Relaxed crystal structures

BaTiP2 (P-3m1), relaxed in r2SCAN:
{"group": "P-3m1", "cell": {"a": 3.815, "c": 7.384}, "sites": [["Ba", "1a", 0, 0, 0], ["Ti", "1b", 0, 0, 0.5], ["P", "2d", "1/3", "2/3", 0.317]]}

BaTiP2 (C2/c), relaxed in r2SCAN:
{"group": "C2/c", "cell": {"a": 7.273, "b": 11.277, "c": 5.974, "beta": 114.29}, "sites": [["Ba", "4e", 0, 0.3558, 0.25], ["Ti", "4e", 0, 0.9877, 0.25], ["P", "8f", 0.208, 0.1066, 0.1242]]}

BaTiP2 (I-42d), relaxed in r2SCAN:
{"group": "I-42d", "cell": {"a": 7.164, "c": 8.677}, "sites": [["Ti", "4a", 0, 0, 0], ["Ba", "4b", 0, 0, 0.5], ["P", "8d", 0.156, 0.25, 0.125]]}

BaTiP2 (Cmme), relaxed in r2SCAN:
{"group": "Cmme", "cell": {"a": 14.068, "b": 6.507, "c": 9.035}, "sites": [["Ba", "8n", 0.1412, 0.25, 0.687], ["Ti", "8n", 0.1253, 0.25, 0.0826], ["P", "8n", 0.1355, 0.25, 0.3322], ["P", "4a", 0.25, 0, 0], ["P", "4c", 0, 0, 0]]}

BaScP2 (Cmme), relaxed in r2SCAN:
{"group": "Cmme", "cell": {"a": 13.853, "b": 6.933, "c": 9.17}, "sites": [["Ba", "8n", 0.1416, 0.25, 0.6977], ["Sc", "8n", 0.1216, 0.25, 0.0836], ["P", "8n", 0.0839, 0.25, 0.3607], ["P", "4a", 0.25, 0, 0], ["P", "4c", 0, 0, 0]]}

BaTiP2 (Cmcm), relaxed in r2SCAN:
{"group": "Cmcm", "cell": {"a": 4.349, "b": 18.082, "c": 4.982}, "sites": [["Ba", "4c", 0, 0.0842, 0.25], ["Ti", "4c", 0, 0.2927, 0.25], ["P", "4c", 0, 0.4196, 0.25], ["P", "4c", 0, 0.7301, 0.25]]}

BaTiP2 (Pnma), relaxed in r2SCAN:
{"group": "Pnma", "cell": {"a": 7.101, "b": 4.651, "c": 11.656}, "sites": [["Ba", "4c", 0.1218, 0.25, 0.1355], ["Ti", "4c", 0.4345, 0.25, 0.8887], ["P", "4c", 0.1403, 0.25, 0.7645], ["P", "4c", 0.6569, 0.25, 0.0542]]}

BaTiP2 (C2/m), relaxed in r2SCAN:
{"group": "C2/m", "cell": {"a": 13.337, "b": 4.183, "c": 9.393, "beta": 130.07}, "sites": [["Ba", "4i", 0.8426, 0, 0.4168], ["Ti", "4i", 0.118, 0, 0.9644], ["P", "4i", 0.1213, 0, 0.2201], ["P", "4i", 0.379, 0, 0.1789]]}

BaZrP2 (Pnma), relaxed in r2SCAN:
{"group": "Pnma", "cell": {"a": 7.279, "b": 4.51, "c": 12.997}, "sites": [["Ba", "4c", 0.0993, 0.25, 0.1375], ["Zr", "4c", 0.4202, 0.25, 0.8898], ["P", "4c", 0.1512, 0.25, 0.7545], ["P", "4c", 0.6915, 0.25, 0.0318]]}
